Relaxed structures: Ti2Pt3Pd3

One point defect at a time was put into Ti2Pt3Pd3: Pd-on-Ti antisite (site 1 of 2); Pt vacancy. The perfect cell has 48 atoms. Its lattice was held, and the atoms relaxed.

A neutral Pd-on-Ti antisite (site 1 of 2) in Ti2Pt3Pd3 (P63/mmc), 48-atom cell, relaxed in r2SCAN:
{"group": "P-31m", "cell": {"a": 9.568, "c": 9.018}, "sites": [["Pd", "1a", 0, 0, 0], ["Pd", "3f", 0, 0.5, 0], ["Pd", "3g", 0, 0.5, 0.5], ["Pd", "6i", 0.1693, 0.3386, 0], ["Pd", "6j", 0.1672, 0.3345, 0.5], ["Pt", "6k", 0, 0.1657, 0.7466], ["Pt", "12l", 0.1663, 0.4999, 0.7489], ["Ti", "1b", 0, 0, 0.5], ["Ti", "2c", "1/3", "2/3", 0], ["Ti", "2d", "1/3", "2/3", 0.5], ["Ti", "6k", 0, 0.333, 0.2486]]}

A neutral Pd-on-Ti antisite (site 1 of 2) in Ti2Pt3Pd3 (P63/mmc), 48-atom cell, relaxed in PBEsol:
{"group": "P-31m", "cell": {"a": 9.512, "c": 8.96}, "sites": [["Pd", "1a", 0, 0, 0], ["Pd", "3f", 0, 0.5, 0], ["Pd", "3g", 0, 0.5, 0.5], ["Pd", "6i", 0.1692, 0.3383, 0], ["Pd", "6j", 0.1671, 0.3343, 0.5], ["Pt", "6k", 0, 0.1658, 0.747], ["Pt", "12l", 0.1661, 0.4996, 0.749], ["Ti", "1b", 0, 0, 0.5], ["Ti", "2c", "1/3", "2/3", 0], ["Ti", "2d", "1/3", "2/3", 0.5], ["Ti", "6k", 0, 0.333, 0.2486]]}

A neutral Pt vacancy in Ti2Pt3Pd3 (P63/mmc), 48-atom cell, relaxed in r2SCAN:
{"group": "Amm2", "cell": {"a": 9.018, "b": 16.572, "c": 9.568}, "sites": [["Pd", "4c", 0.2502, 0, 0.1634], ["Pd", "8f", 0.2419, 0.0817, 0.9112], ["Pd", "8f", 0.2479, 0.0829, 0.4167], ["Pd", "8f", 0.2495, 0.1665, 0.6667], ["Pd", "8f", 0.2507, 0.2496, 0.9169], ["Pt", "2b", 0.5, 0, 0.5022], ["Pt", "4d", 0, 0.0822, 0.082], ["Pt", "4d", 0, 0.0825, 0.59], ["Pt", "4d", 0, 0.1679, 0.3335], ["Pt", "4d", 0, 0.2498, 0.5827], ["Pt", "4e", 0.5, 0.0831, 0.2515], ["Pt", "4e", 0.5, 0.0833, 0.7522], ["Pt", "4e", 0.5, 0.1651, 0.0007], ["Pt", "4e", 0.5, 0.2496, 0.7499], ["Ti", "2a", 0, 0, 0.3345], ["Ti", "2b", 0.5, 0, 0.0003], ["Ti", "4c", 0.2488, 0, 0.6673], ["Ti", "4d", 0, 0.1634, 0.8359], ["Ti", "4e", 0.5, 0.1672, 0.5003], ["Ti", "8f", 0.2494, 0.1665, 0.1661]]}

A neutral Pt vacancy in Ti2Pt3Pd3 (P63/mmc), 48-atom cell, relaxed in PBEsol:
{"group": "Amm2", "cell": {"a": 8.96, "b": 16.475, "c": 9.512}, "sites": [["Pd", "4c", 0.2503, 0, 0.8307], ["Pd", "8f", 0.2496, 0.2496, 0.5836], ["Pd", "8f", 0.2507, 0.1664, 0.3337], ["Pd", "8f", 0.2515, 0.083, 0.0836], ["Pd", "8f", 0.2565, 0.0818, 0.579], ["Pt", "2a", 0, 0, 0.1686], ["Pt", "4d", 0, 0.083, 0.918], ["Pt", "4d", 0, 0.0834, 0.4186], ["Pt", "4d", 0, 0.1655, 0.667], ["Pt", "4d", 0, 0.2495, 0.4168], ["Pt", "4e", 0.5, 0.0821, 0.7479], ["Pt", "4e", 0.5, 0.0827, 0.2552], ["Pt", "4e", 0.5, 0.1677, 0.0002], ["Pt", "4e", 0.5, 0.2496, 0.2493], ["Ti", "2a", 0, 0, 0.6666], ["Ti", "2b", 0.5, 0, 0.0009], ["Ti", "4c", 0.2517, 0, 0.3342], ["Ti", "4d", 0, 0.1672, 0.1668], ["Ti", "4e", 0.5, 0.1633, 0.5022], ["Ti", "8f", 0.2507, 0.1665, 0.8326]]}
